Relaxed point defects in MgSn2O3 (Pnma)

Each is one defect in a periodic cell, named by the atoms that it adds and removes. Nearby atoms may have rearranged, and its site needn't be the most stable one. Unless it was free, the lattice is the bulk crystal's, which may come from another functional.

Mg in place of one O atom (Mg17O47Sn32, charge +4), loosely relaxed in r2SCAN:
96
Lattice="6.2958 -7.2416 0 6.2958 7.2416 0 0 0 16.4862" pbc="T T T"
Sn 7.721 -4.52 0.036
Sn 1.847 -0.907 0.001
Sn 7.708 -0.893 0.071
Sn 7.699 2.75 0.051
O 6.67 4.841 0.589
O 6.668 -6.759 0.77
O 6.803 -2.75 0.817
O 6.78 0.953 0.832
O 8.302 -4.571 2.146
Mg 6.284 6.133 2.138
O 2.099 -0.956 2.198
O 8.299 2.755 2.181
O 8.089 -0.891 2.308
Sn 4.083 -4.633 2.72
Sn 4.066 2.79 2.741
Mg 7.555 -2.787 2.76
Sn 4.241 -0.924 2.771
Mg 7.518 0.982 2.773
Sn 10.037 -0.886 2.865
Mg 1.693 0.933 2.95
Mg 8.061 4.427 3.134
O 3.592 -2.797 3.804
O 9.562 -2.737 3.828
O 3.522 0.928 3.772
O 6.406 5.089 3.837
O 9.599 0.942 3.875
O 6.559 -6.382 4.289
O 6.504 -2.777 4.421
O 6.523 0.867 4.474
Sn 7.072 6.323 5.419
Sn 7.189 -4.567 5.505
Mg 4.578 -2.773 5.517
Sn 7.169 -0.99 5.495
Mg 4.537 0.909 5.486
Mg 10.744 0.896 5.519
Mg 4.324 4.526 5.524
Sn 7.19 2.512 5.655
O 5.162 2.78 5.93
O 5.188 -4.595 6.026
O 5.147 -0.928 5.996
O 11.366 -0.933 5.972
O 3.732 -2.76 7.404
O 9.937 -2.73 7.41
O 3.706 0.917 7.365
O 9.988 0.904 7.405
Sn 4.655 -4.548 8.216
Sn 4.616 -0.912 8.165
Sn 10.879 -0.925 8.186
Sn 4.574 2.719 8.201
Sn 7.931 -2.74 8.295
Sn 1.683 0.892 8.279
Sn 8.003 0.944 8.28
Sn 8.006 4.491 8.292
O 2.6 -0.923 9.04
O 8.829 -0.883 9.028
O 2.588 2.708 9.074
O 8.941 2.679 9.102
O 7.418 -2.725 10.441
O 7.378 0.909 10.364
O 1.178 0.906 10.459
O 7.483 4.481 10.461
Sn 11.749 0.932 10.915
Sn 5.459 4.468 10.911
Mg 8.101 -4.516 10.987
Sn 5.402 -2.735 10.987
Mg 1.789 -0.925 10.965
Mg 7.994 -0.896 10.952
Sn 5.375 0.899 10.961
Mg 8.096 2.662 11.001
O 6.056 -0.891 12.045
O 6.071 6.309 11.965
O 6.073 -4.531 12.076
O 6.077 2.676 12.065
O 2.917 -0.927 12.624
O 9.103 -0.909 12.612
O 9.213 2.616 12.686
O 2.909 2.771 12.677
Mg 10.998 -0.914 13.323
Mg 4.887 -0.915 13.646
Sn 2.235 0.884 13.646
Mg 4.883 2.727 13.641
Mg 4.901 -4.592 13.668
Sn 8.497 -2.718 13.71
Sn 8.558 4.502 13.655
Sn 8.516 0.878 13.754
O 4.284 -2.755 14.246
O 4.245 0.905 14.245
O 10.642 0.757 14.308
O 4.33 4.634 14.265
O 5.731 -0.906 15.608
O 5.657 2.701 15.646
O 5.683 -4.566 15.695
Sn 4.656 4.392 16.347
Sn 4.796 -2.695 16.366
Sn 4.782 0.864 16.366
Sn 10.979 0.988 16.425

Mg in place of one O atom (Mg17O47Sn32, charge -2), loosely relaxed in r2SCAN:
96
Lattice="6.2958 -7.2416 0 6.2958 7.2416 0 0 0 16.4862" pbc="T T T"
Sn 7.82 -0.836 0.001
Sn 7.733 2.864 0.097
O 6.982 -2.689 0.74
O 6.905 0.964 0.806
O 6.55 4.22 1.2
Mg 6.488 6.161 1.267
O 8.292 -4.579 2.152
O 8.31 -0.882 2.22
O 8.437 2.641 2.23
Sn 3.821 -0.96 2.572
Sn 4.112 2.653 2.624
Mg 7.701 -2.733 2.714
Mg 7.664 0.905 2.744
Sn 4.14 -4.575 2.763
Sn 10.266 -0.921 2.893
Mg 7.65 4.301 2.949
O 1.329 -0.938 2.966
Mg 1.508 1.01 3.08
O 3.333 -2.764 3.791
O 3.37 0.873 3.79
O 9.588 -2.613 3.907
O 9.7 0.873 3.902
O 6.521 -2.7 4.356
O 6.521 0.898 4.381
O 6.513 -6.146 4.541
O 6.489 4.295 4.538
Sn 0.905 -0.966 5.281
Mg 4.45 -2.675 5.439
Sn 7.174 -0.921 5.447
Mg 4.478 0.867 5.431
Mg 10.889 0.945 5.493
Mg 4.537 4.446 5.451
Sn 7.166 -4.406 5.577
Sn 7.17 2.6 5.607
O 11.452 -0.93 5.886
O 5.148 -0.909 6.009
O 5.128 -4.434 6.064
O 5.132 2.62 6.092
O 3.637 -2.683 7.393
O 10.005 -2.726 7.381
O 3.629 0.878 7.382
O 10.014 0.91 7.382
Sn 10.94 -0.914 8.112
Sn 4.575 -4.492 8.197
Sn 4.57 -0.896 8.177
Sn 4.574 2.682 8.203
Sn 7.964 -2.692 8.291
Sn 1.621 0.9 8.308
Sn 7.969 0.891 8.317
Sn 7.922 4.548 8.315
O 2.568 -0.892 9.1
O 8.912 -0.905 9.093
O 2.555 2.73 9.066
O 8.861 2.711 9.082
O 7.363 -2.704 10.415
O 1.137 0.908 10.479
O 7.389 0.915 10.464
O 7.432 4.56 10.462
Mg 8.062 -4.497 11.032
Sn 5.351 -2.711 10.995
Mg 8.017 -0.905 10.986
Sn 5.371 0.931 11.034
Sn 11.701 0.894 11.027
Mg 8.06 2.745 11.045
Sn 5.391 4.578 10.995
Mg 1.797 -0.899 11.05
O 6.055 -4.516 12.05
O 6.082 2.776 12.008
O 6.046 -0.92 12.056
O 6.079 6.352 12.178
O 3.095 3.113 12.43
O 9.334 2.509 12.532
O 9.184 -0.857 12.57
O 2.957 -0.941 12.655
Sn 8.566 -2.654 13.649
Sn 8.532 0.915 13.629
Mg 4.917 2.834 13.611
Mg 4.883 -4.542 13.66
Mg 4.956 -0.891 13.728
Sn 2.313 0.85 13.731
Sn 2.235 -2.565 13.932
Mg 11.346 -0.89 13.891
O 4.4 1.003 14.067
O 4.34 -2.742 14.284
O 10.568 0.884 14.292
O 4.276 4.61 14.302
O 5.805 2.819 15.497
O 5.825 -4.639 15.64
O 5.808 -0.848 15.63
O 11.747 -0.897 16.009
Sn 2.364 -0.555 16.28
Sn 7.892 -4.567 16.396
Sn 4.933 -2.721 16.443
Sn 4.886 1.008 16.372
Sn 10.836 1.008 16.375
Sn 4.602 4.356 16.426

Mg in place of one O atom (Mg17O47Sn32, charge -4), loosely relaxed in r2SCAN:
96
Lattice="6.2958 -7.2416 0 6.2958 7.2416 0 0 0 16.4862" pbc="T T T"
Sn 7.589 -4.746 0.031
Sn 7.871 -0.856 0.075
Sn 4.876 -2.709 0.227
Sn 7.798 2.838 0.179
O 6.936 -2.738 0.853
O 6.927 0.95 0.916
Mg 6.856 6.232 0.887
O 6.571 4.291 1.225
O 8.308 -0.933 2.226
O 8.332 -4.596 2.303
O 8.429 2.713 2.428
O 1.646 -0.82 2.56
Sn 3.807 -0.839 2.65
Sn 4.204 -4.341 2.698
Sn 4.105 2.688 2.716
Mg 7.728 -2.753 2.763
Mg 7.767 0.892 2.849
Sn 10.294 -0.889 2.87
Mg 7.647 4.458 2.941
Mg 1.488 1.008 3.169
O 3.381 -2.551 3.843
O 9.67 -2.69 3.868
O 3.367 0.862 3.938
O 9.468 0.508 4.13
O 6.535 -2.67 4.393
O 6.523 0.887 4.443
O 6.513 4.498 4.548
O 6.505 -6.269 4.62
Mg 4.498 -2.65 5.468
Sn 7.229 -0.884 5.508
Mg 4.556 0.902 5.489
Mg 10.803 0.94 5.487
Sn 7.195 2.684 5.545
Mg 4.522 4.508 5.483
Sn 7.138 -4.417 5.604
Sn 0.874 -0.914 5.577
O 11.437 -0.912 6.046
O 5.112 -4.449 6.068
O 5.173 -0.887 6.056
O 5.168 2.703 6.063
O 3.658 -2.668 7.396
O 9.916 -2.715 7.383
O 3.645 0.949 7.382
O 9.983 0.923 7.429
Sn 4.581 -4.475 8.228
Sn 4.568 -0.866 8.202
Sn 10.86 -0.911 8.188
Sn 4.545 2.743 8.205
Sn 1.596 0.949 8.257
Sn 7.937 0.943 8.313
Sn 7.913 4.541 8.259
Sn 7.871 -2.689 8.388
O 2.508 -0.869 9.014
O 8.835 -0.888 9.099
O 2.519 2.733 9.093
O 8.853 2.771 9.073
O 0.981 0.925 10.315
O 7.313 4.572 10.334
O 7.377 0.974 10.39
O 7.373 -2.683 10.526
Mg 1.609 -0.836 10.897
Mg 7.936 -4.543 11.021
Mg 7.988 -0.85 11.039
Sn 11.525 0.924 10.976
Sn 5.344 0.969 11.005
Sn 5.315 4.567 11.001
Mg 8.054 2.774 11.068
Sn 5.272 -2.65 11.176
O 6.046 -4.627 11.967
O 6.121 -0.74 12.022
O 6.1 2.791 12.008
O 5.999 6.349 12.108
O 2.877 -0.554 12.319
O 9.476 2.185 12.347
O 2.967 2.845 12.491
O 9.191 -0.923 12.632
O 4.578 -2.633 13.242
Sn 2.449 -2.416 13.346
Mg 4.893 -4.559 13.587
Sn 8.573 -2.776 13.698
Sn 8.635 0.86 13.694
Sn 2.391 0.963 13.731
Mg 5.097 2.805 13.694
Mg 5.207 -0.831 13.793
Mg 11.315 -0.928 13.882
O 4.506 1.012 14.066
O 4.292 4.516 14.25
O 10.665 0.871 14.351
O 5.527 -4.229 15.461
O 5.887 2.811 15.562
O 5.92 -0.858 15.678
Sn 2.711 -1.169 15.827
O 5.499 6.231 15.929
Sn 4.892 0.953 16.404
Sn 11.082 1.077 16.469
Sn 4.685 4.347 16.477

Mg in place of one O atom (Mg17O47Sn32, charge +3, atomic moments summing to 0.5 μB), loosely relaxed in r2SCAN:
96
Lattice="6.2958 -7.2416 0 6.2958 7.2416 0 0 0 16.4862" pbc="T T T"
Sn 7.714 -4.552 0.041
Sn 7.675 -0.882 0.044
Sn 1.873 -0.911 0.071
Sn 7.694 2.772 0.053
O 6.785 4.793 0.732
O 6.798 -2.755 0.797
O 6.766 0.964 0.825
O 0.528 0.54 0.967
O 8.336 -4.517 2.153
O 8.332 2.711 2.183
Mg 6.326 6.128 2.229
O 2.155 -0.992 2.264
O 8.102 -0.892 2.282
Sn 4.117 -4.68 2.672
Mg 7.555 -2.772 2.746
Sn 4.092 2.824 2.705
Sn 4.248 -0.936 2.801
Sn 10.054 -0.89 2.841
Mg 7.519 0.969 2.757
Mg 1.692 0.952 2.864
Mg 8.091 4.387 3.117
O 3.614 -2.826 3.806
O 9.582 -2.702 3.845
O 3.521 0.94 3.752
O 9.615 0.906 3.88
O 6.459 5.048 3.911
O 6.6 -6.403 4.275
O 6.531 -2.778 4.429
O 6.536 0.863 4.47
Sn 0.833 -0.901 5.439
Sn 7.218 -4.584 5.481
Mg 4.598 -2.794 5.503
Sn 7.173 -0.992 5.502
Mg 4.532 0.919 5.462
Mg 10.762 0.888 5.511
Mg 4.388 4.544 5.504
Sn 7.201 2.512 5.636
O 5.178 2.779 5.939
O 5.217 -4.61 6.029
O 5.138 -0.929 5.974
O 11.416 -0.919 5.999
O 3.734 -2.767 7.392
O 9.94 -2.723 7.392
O 3.702 0.923 7.353
O 9.976 0.902 7.396
Sn 4.609 -0.908 8.144
Sn 4.648 -4.553 8.205
Sn 10.876 -0.922 8.182
Sn 4.575 2.723 8.187
Sn 7.923 -2.739 8.284
Sn 1.676 0.894 8.276
Sn 7.99 0.943 8.283
Sn 8 4.496 8.287
O 2.598 -0.921 9.04
O 8.815 -0.885 9.028
O 2.581 2.714 9.069
O 8.925 2.684 9.102
O 7.388 -2.726 10.43
O 1.151 0.901 10.449
O 7.352 0.913 10.368
O 7.444 4.496 10.444
Sn 11.719 0.93 10.917
Sn 5.421 4.477 10.913
Mg 8.066 -4.52 10.981
Sn 5.37 -2.734 10.987
Mg 1.768 -0.924 10.974
Mg 7.962 -0.898 10.951
Sn 5.341 0.902 10.966
Mg 8.054 2.681 10.993
O 6.021 -0.893 12.044
O 6.033 6.314 11.968
O 6.041 -4.53 12.066
O 6.037 2.684 12.056
O 2.903 -0.925 12.631
O 9.06 -0.912 12.599
O 2.865 2.741 12.66
O 9.162 2.669 12.661
Mg 10.955 -0.907 13.336
Mg 4.89 -4.593 13.684
Sn 8.472 -2.729 13.7
Mg 4.884 -0.911 13.678
Sn 2.222 0.886 13.667
Sn 8.472 0.908 13.73
Mg 4.874 2.739 13.665
Sn 8.542 4.508 13.679
O 10.552 0.805 14.214
O 4.267 4.608 14.196
O 4.283 -2.762 14.253
O 4.242 0.918 14.251
O 5.692 -0.902 15.636
O 5.686 -4.654 15.699
O 5.661 2.783 15.651
Sn 4.719 4.603 16.317
Sn 4.795 -2.756 16.379
Sn 11.051 0.756 16.368
Sn 4.779 0.931 16.378

Mg in place of one O atom (Mg17O47Sn32, charge +1, atomic moments summing to 0.6 μB), loosely relaxed in r2SCAN:
96
Lattice="6.2958 -7.2416 0 6.2958 7.2416 0 0 0 16.4862" pbc="T T T"
Sn 7.731 -0.988 0.042
Sn 7.8 2.736 0.053
Sn 7.573 -4.758 0.165
O 6.88 0.882 0.814
O 6.929 4.633 0.833
O 6.778 -2.799 0.869
Mg 6.439 -7.017 2.176
O 8.281 2.745 2.237
O 8.256 -0.963 2.263
O 8.383 -4.614 2.417
Sn 4.021 -4.512 2.708
Mg 7.608 -2.798 2.744
Sn 4.015 -0.864 2.676
O 1.904 -0.65 2.687
Mg 7.666 0.909 2.746
Sn 4.178 2.806 2.651
Sn 10.228 -0.946 2.786
Mg 7.72 4.603 2.756
Mg 1.959 1.127 3.689
O 3.437 -2.688 3.775
O 9.76 -2.704 3.847
O 9.658 0.887 3.798
O 3.824 0.996 3.9
O 6.397 -6.493 4.176
O 6.575 -2.661 4.445
O 6.573 4.53 4.397
O 6.666 0.918 4.471
Mg 10.834 0.915 5.423
Mg 4.514 -2.659 5.454
Sn 0.85 -0.945 5.454
Sn 7.297 -0.864 5.512
Sn 7.325 2.763 5.49
Mg 4.577 4.492 5.494
Mg 4.784 0.932 5.559
Sn 7.167 -4.29 5.654
O 5.156 -4.498 5.967
O 11.438 -0.911 5.999
O 5.274 -0.913 6.067
O 5.322 2.753 6.09
O 10.014 -2.752 7.386
O 3.694 -2.691 7.365
O 3.776 0.925 7.395
O 9.993 0.916 7.366
Sn 4.575 -4.515 8.179
Sn 4.634 -0.912 8.192
Sn 10.904 -0.896 8.157
Sn 4.673 2.719 8.217
Sn 8.026 -2.762 8.299
Sn 1.712 0.92 8.29
Sn 7.964 0.909 8.29
Sn 7.967 4.552 8.276
O 8.868 -0.936 9.039
O 2.6 -0.889 9.062
O 2.633 2.715 9.112
O 8.874 2.728 9.058
O 7.376 -2.732 10.374
O 1.101 0.909 10.418
O 7.426 0.892 10.426
O 7.403 4.538 10.396
Sn 5.383 4.522 10.949
Mg 8.02 -4.527 10.999
Sn 5.356 -2.718 10.971
Mg 1.746 -0.897 10.982
Mg 8.027 -0.935 10.99
Sn 5.391 0.897 10.963
Sn 11.67 0.902 10.954
Mg 8.041 2.724 10.996
O 6.032 -4.526 12.028
O 6.053 -0.926 12.035
O 6.036 2.71 12.024
O 6.026 6.342 12.028
O 9.154 -0.972 12.631
O 2.933 -0.799 12.569
O 9.206 2.593 12.59
O 2.884 2.72 12.613
Mg 4.822 -4.537 13.616
Mg 11.122 -0.94 13.616
Sn 8.499 4.591 13.625
Mg 4.907 -0.893 13.67
Sn 2.272 0.933 13.672
Sn 8.494 0.882 13.664
Mg 4.936 2.726 13.681
Sn 8.498 -2.763 13.761
O 4.238 -2.704 14.165
O 10.521 0.869 14.187
O 4.294 0.93 14.251
O 4.231 4.494 14.26
O 5.636 -4.524 15.534
O 5.731 6.322 15.497
O 5.724 -0.927 15.62
O 5.793 2.763 15.625
Sn 1.467 -0.955 16.158
Sn 4.774 -2.727 16.34
Sn 10.978 0.932 16.295
Sn 4.865 0.931 16.402
Sn 4.845 4.542 16.382

Mg in place of one O atom (Mg17O47Sn32, charge -1, atomic moments summing to 0.6 μB), loosely relaxed in r2SCAN:
96
Lattice="6.2958 -7.2416 0 6.2958 7.2416 0 0 0 16.4862" pbc="T T T"
Sn 7.823 -0.851 0.012
Sn 7.754 2.844 0.112
O 6.943 -2.655 0.756
O 6.865 0.944 0.817
O 6.601 4.252 1.166
Mg 6.487 6.18 1.295
O 8.27 -4.55 2.144
O 8.318 -0.894 2.24
O 8.425 2.616 2.227
Sn 3.772 -0.947 2.618
Mg 7.651 -2.729 2.714
Sn 4.059 2.703 2.681
Sn 4.132 -4.582 2.783
Mg 7.643 0.891 2.762
Sn 10.274 -0.919 2.891
O 1.363 -0.94 2.975
Mg 7.654 4.286 2.957
Mg 1.488 1.031 3.072
O 3.317 -2.797 3.809
O 9.661 -2.725 3.85
O 3.343 0.948 3.83
O 9.703 0.862 3.904
O 6.52 -2.7 4.365
O 6.512 0.889 4.397
O 6.501 -6.155 4.537
O 6.477 4.287 4.528
Sn 0.897 -0.966 5.288
Mg 4.439 -2.68 5.454
Sn 7.162 -0.924 5.466
Mg 4.477 0.865 5.453
Mg 10.883 0.94 5.505
Mg 4.55 4.439 5.477
Sn 7.159 -4.416 5.586
Sn 7.172 2.598 5.612
O 11.442 -0.936 5.88
O 5.144 -0.915 6.023
O 5.121 -4.44 6.065
O 5.136 2.618 6.101
O 3.638 -2.689 7.4
O 10.009 -2.725 7.389
O 3.636 0.876 7.392
O 10.013 0.907 7.389
Sn 10.939 -0.912 8.123
Sn 4.581 -4.495 8.202
Sn 4.569 -0.901 8.19
Sn 4.577 2.679 8.213
Sn 7.972 -2.694 8.295
Sn 1.623 0.902 8.291
Sn 7.978 0.89 8.323
Sn 7.923 4.542 8.302
O 2.561 -0.895 9.088
O 8.922 -0.903 9.1
O 2.56 2.724 9.068
O 8.867 2.712 9.09
O 7.389 -2.707 10.422
O 1.128 0.908 10.457
O 7.415 0.917 10.486
O 7.424 4.558 10.455
Mg 8.068 -4.505 11.024
Sn 5.373 -2.708 10.97
Mg 1.79 -0.9 11.023
Mg 8.041 -0.907 10.998
Sn 5.388 0.926 11.027
Sn 11.71 0.892 11.014
Mg 8.049 2.751 11.031
Sn 5.387 4.573 10.982
O 6.051 -4.516 12.042
O 6.066 -0.924 12.045
O 6.084 2.781 12.016
O 6.079 6.352 12.146
O 3.067 3.069 12.471
O 2.968 -1.016 12.622
O 9.2 -0.83 12.599
O 9.239 2.692 12.64
Sn 2.302 0.819 13.647
Mg 4.887 2.825 13.592
Mg 4.944 -4.528 13.679
Sn 8.557 -2.661 13.663
Mg 4.956 -0.922 13.688
Sn 8.526 0.92 13.667
Mg 11.316 -0.879 13.835
Sn 8.578 4.559 13.833
O 4.393 0.969 14.036
O 4.353 -2.749 14.297
O 10.574 0.914 14.269
O 4.284 4.613 14.29
O 5.79 2.793 15.5
O 5.808 -0.857 15.593
O 5.83 -4.628 15.659
O 11.817 -0.882 15.965
Sn 2.341 -0.37 16.323
Sn 4.936 0.984 16.277
Sn 7.893 -4.53 16.399
Sn 4.909 -2.715 16.446
Sn 10.876 1.002 16.369
Sn 4.627 4.39 16.404

Mg in place of one O atom (Mg17O47Sn32, charge -3, atomic moments summing to 0.6 μB), loosely relaxed in r2SCAN:
96
Lattice="6.2958 -7.2416 0 6.2958 7.2416 0 0 0 16.4862" pbc="T T T"
Sn 7.594 -4.752 0.054
Sn 7.898 -0.865 0.076
Sn 4.906 -2.727 0.249
Sn 7.8 2.869 0.205
O 6.954 -2.743 0.846
O 6.943 0.979 0.909
Mg 6.835 6.273 0.897
O 6.567 4.321 1.22
O 8.308 -0.929 2.221
O 8.31 -4.591 2.307
O 8.439 2.731 2.4
O 1.659 -0.799 2.546
Sn 4.211 -4.323 2.737
Sn 3.814 -0.824 2.665
Sn 4.075 2.718 2.738
Mg 7.712 -2.745 2.769
Sn 10.301 -0.881 2.857
Mg 7.781 0.905 2.857
Mg 7.651 4.479 2.943
Mg 1.487 1.014 3.194
O 9.693 -2.718 3.846
O 3.383 -2.542 3.84
O 3.371 0.895 3.938
O 9.48 0.511 4.113
O 6.525 -2.667 4.389
O 6.525 0.895 4.438
O 6.508 4.501 4.54
O 6.495 -6.272 4.63
Mg 4.487 -2.647 5.479
Sn 7.213 -0.879 5.51
Mg 4.553 0.907 5.498
Mg 10.798 0.941 5.493
Mg 4.52 4.512 5.493
Sn 7.127 -4.414 5.614
Sn 0.863 -0.913 5.59
Sn 7.19 2.69 5.551
O 5.104 -4.445 6.072
O 5.165 -0.883 6.054
O 11.429 -0.913 6.052
O 5.164 2.708 6.058
O 3.653 -2.665 7.397
O 9.91 -2.718 7.383
O 3.645 0.95 7.384
O 9.984 0.921 7.432
Sn 4.577 -4.473 8.229
Sn 4.561 -0.867 8.205
Sn 10.854 -0.914 8.191
Sn 1.598 0.949 8.247
Sn 4.543 2.743 8.204
Sn 7.942 0.942 8.304
Sn 7.911 4.537 8.253
Sn 7.876 -2.691 8.39
O 2.501 -0.871 9.012
O 8.835 -0.891 9.097
O 2.52 2.729 9.097
O 8.852 2.773 9.07
O 0.969 0.923 10.302
O 7.301 4.562 10.329
O 7.387 0.972 10.38
O 7.392 -2.685 10.544
Mg 1.594 -0.839 10.878
Mg 7.932 -4.553 11.009
Mg 8.005 -0.846 11.037
Sn 11.53 0.921 10.965
Sn 5.356 0.958 10.972
Sn 5.313 4.555 11.003
Mg 8.047 2.769 11.056
Sn 5.296 -2.65 11.166
O 6.052 -4.639 11.976
O 6.137 -0.727 12.021
O 6.089 2.766 12.018
O 5.997 6.349 12.091
O 2.853 -0.519 12.305
O 9.439 2.228 12.385
O 2.917 2.77 12.536
O 9.188 -0.919 12.651
O 4.592 -2.62 13.236
Sn 2.469 -2.41 13.288
Mg 4.888 -4.55 13.581
Sn 8.571 -2.771 13.705
Sn 8.636 0.872 13.71
Sn 2.385 0.969 13.713
Mg 5.092 2.762 13.704
Mg 11.298 -0.938 13.849
Mg 5.258 -0.845 13.792
O 4.474 0.962 14.137
O 4.297 4.491 14.229
O 10.675 0.87 14.332
O 5.526 -4.239 15.463
O 5.882 2.787 15.58
O 5.942 -0.857 15.685
Sn 2.692 -1.293 15.824
O 5.518 6.23 15.896
Sn 4.955 0.947 16.401
Sn 11.071 1.07 16.437
Sn 4.685 4.365 16.464

Sn in place of one O atom (Mg16O47Sn33, charge +2), loosely relaxed in r2SCAN:
96
Lattice="6.2958 -7.2416 0 6.2958 7.2416 0 0 0 16.4862" pbc="T T T"
Sn 7.729 -0.91 0.068
Sn 7.728 2.714 0.07
O 6.789 0.902 0.837
O 6.851 -2.766 0.858
O 6.851 4.572 0.858
O 6.982 -6.338 1.083
O 8.66 -4.402 2.096
O 2.366 -1.034 2.093
Mg 2.449 0.902 2.152
O 8.24 -0.891 2.28
O 8.237 2.696 2.281
Sn 3.975 -4.53 2.672
Sn 10.273 -0.907 2.672
Mg 7.508 0.902 2.739
Mg 7.734 -2.767 2.787
Sn 4.358 -1.112 2.789
Sn 4.358 2.914 2.789
Mg 7.735 4.573 2.788
Sn 6.257 -6.34 3.306
O 3.712 0.901 3.663
O 3.506 -2.813 3.85
O 9.804 -2.624 3.848
O 9.841 0.901 3.849
O 6.628 -2.658 4.465
O 6.581 0.902 4.462
O 6.628 4.461 4.467
Sn 7.153 -4.455 5.478
Sn 0.862 -0.982 5.48
Mg 4.558 0.902 5.456
Mg 4.536 4.569 5.547
Mg 4.53 -2.763 5.55
Sn 7.212 -0.875 5.555
Sn 7.214 2.677 5.558
Mg 10.436 0.902 5.709
O 5.128 -4.622 6.027
O 5.171 -0.923 6.016
O 11.426 -0.812 6.024
O 5.172 2.726 6.015
O 3.69 -2.724 7.413
O 9.989 -2.711 7.411
O 3.686 0.902 7.374
O 9.917 0.902 7.579
Sn 4.605 -0.893 8.196
Sn 4.606 2.698 8.194
Sn 4.581 -4.511 8.282
Sn 7.95 -2.745 8.314
Sn 10.877 -0.926 8.284
Sn 1.655 0.904 8.294
Sn 7.948 4.552 8.315
Sn 7.899 0.904 8.396
O 8.842 -0.95 9.126
O 2.587 -0.902 9.096
O 2.588 2.71 9.095
O 8.84 2.757 9.126
O 7.372 -2.747 10.461
O 1.108 0.903 10.472
O 7.408 0.902 10.53
O 7.372 4.553 10.462
Mg 8.045 -4.535 11.022
Sn 5.36 -2.735 11.014
Mg 1.748 -0.9 11.023
Mg 8.009 -0.94 11.035
Sn 5.371 0.902 11.033
Sn 11.683 0.902 11.003
Mg 8.007 2.745 11.036
Sn 5.359 4.54 11.014
O 6.012 -4.543 12.097
O 6.019 -0.933 12.092
O 6.019 2.738 12.092
O 6.013 6.348 12.098
O 2.875 -0.928 12.674
O 9.15 -0.914 12.671
O 2.876 2.733 12.673
O 9.15 2.717 12.669
Mg 4.857 -4.547 13.704
Sn 8.519 -2.714 13.738
Mg 4.872 -0.923 13.714
Mg 11.153 -0.891 13.705
Sn 2.217 0.903 13.724
Sn 8.46 0.903 13.703
Mg 4.873 2.727 13.714
Sn 8.519 4.516 13.737
O 4.25 -2.741 14.296
O 4.247 0.902 14.288
O 10.476 0.902 14.292
O 4.25 4.544 14.296
O 5.731 -4.586 15.652
O 5.719 -0.92 15.654
O 5.719 2.723 15.655
O 5.731 6.389 15.653
Sn 4.806 -2.747 16.42
Sn 4.804 0.901 16.396
Sn 11.004 0.901 16.372
Sn 4.805 4.551 16.42
Sn 7.772 -4.468 16.473
Sn 1.477 -0.967 16.473

Sn in place of one O atom (Mg16O47Sn33, charge +4), loosely relaxed in r2SCAN:
96
Lattice="6.2958 -7.2416 0 6.2958 7.2416 0 0 0 16.4862" pbc="T T T"
Sn 7.706 -0.898 0.039
Sn 7.705 2.701 0.041
O 6.855 -2.768 0.855
O 6.781 0.901 0.852
O 6.855 4.573 0.855
O 7.015 -6.338 1.028
O 8.635 -4.412 2.14
O 2.339 -1.025 2.14
Mg 2.493 0.902 2.122
O 8.268 -0.901 2.25
O 8.27 2.705 2.25
Mg 7.719 -2.766 2.778
Sn 4.345 -1.109 2.832
Sn 10.203 -0.888 2.835
Mg 7.541 0.902 2.763
Sn 10.207 2.69 2.835
Sn 4.345 2.911 2.831
Mg 7.72 4.57 2.778
Sn 6.183 -6.332 2.971
O 3.717 0.901 3.664
O 3.471 -2.836 3.895
O 9.768 -2.603 3.896
O 9.608 0.902 3.931
O 6.642 -2.747 4.472
O 6.572 0.902 4.473
O 6.641 4.552 4.472
Sn 7.193 -0.879 5.549
Mg 4.555 0.902 5.46
Sn 7.192 2.683 5.549
Sn 7.212 -4.423 5.644
Mg 4.546 -2.785 5.563
Sn 0.918 -1.013 5.643
Mg 4.547 4.59 5.563
Mg 10.465 0.902 5.708
O 5.17 -4.647 5.968
O 5.157 -0.939 5.987
O 11.467 -0.789 5.968
O 5.157 2.743 5.987
O 3.702 -2.736 7.41
O 9.999 -2.7 7.41
O 3.73 0.902 7.399
O 9.894 0.902 7.564
Sn 4.636 -0.9 8.185
Sn 4.636 2.705 8.185
Sn 4.544 -4.525 8.3
Sn 7.992 -2.78 8.322
Sn 10.84 -0.911 8.3
Sn 7.992 4.585 8.323
Sn 1.706 0.903 8.361
Sn 7.87 0.903 8.374
O 8.805 -0.966 9.092
O 2.635 -0.905 9.115
O 2.635 2.711 9.115
O 8.805 2.771 9.093
O 7.359 -2.756 10.402
O 7.358 4.561 10.403
O 1.139 0.902 10.494
O 7.413 0.902 10.504
Mg 8.05 -4.523 11.044
Sn 5.348 -2.73 10.993
Mg 1.755 -0.914 11.044
Mg 7.996 -0.95 11.019
Sn 5.375 0.902 11.035
Sn 11.705 0.902 11.008
Mg 7.996 2.754 11.02
Sn 5.347 4.534 10.993
O 6.03 -4.522 12.074
O 6.02 -0.943 12.083
O 6.02 2.747 12.083
O 6.03 6.327 12.073
O 9.151 -0.933 12.646
O 9.152 2.737 12.646
O 2.887 -0.939 12.689
O 2.887 2.743 12.689
Mg 4.871 -4.526 13.67
Sn 8.517 -2.704 13.743
Mg 4.872 -0.936 13.722
Mg 11.166 -0.911 13.669
Sn 2.237 0.902 13.731
Sn 8.46 0.902 13.656
Mg 4.872 2.74 13.722
Sn 8.517 4.508 13.744
O 10.498 0.902 14.219
O 4.242 -2.752 14.33
O 4.269 0.902 14.301
O 4.241 4.556 14.33
O 5.758 -4.595 15.625
O 5.757 6.4 15.625
O 5.677 -0.943 15.698
O 5.677 2.747 15.698
Sn 10.99 0.903 16.264
Sn 7.789 -4.438 16.443
Sn 4.819 -2.791 16.43
Sn 1.492 -0.998 16.443
Sn 4.791 0.902 16.409
Sn 4.82 4.595 16.429
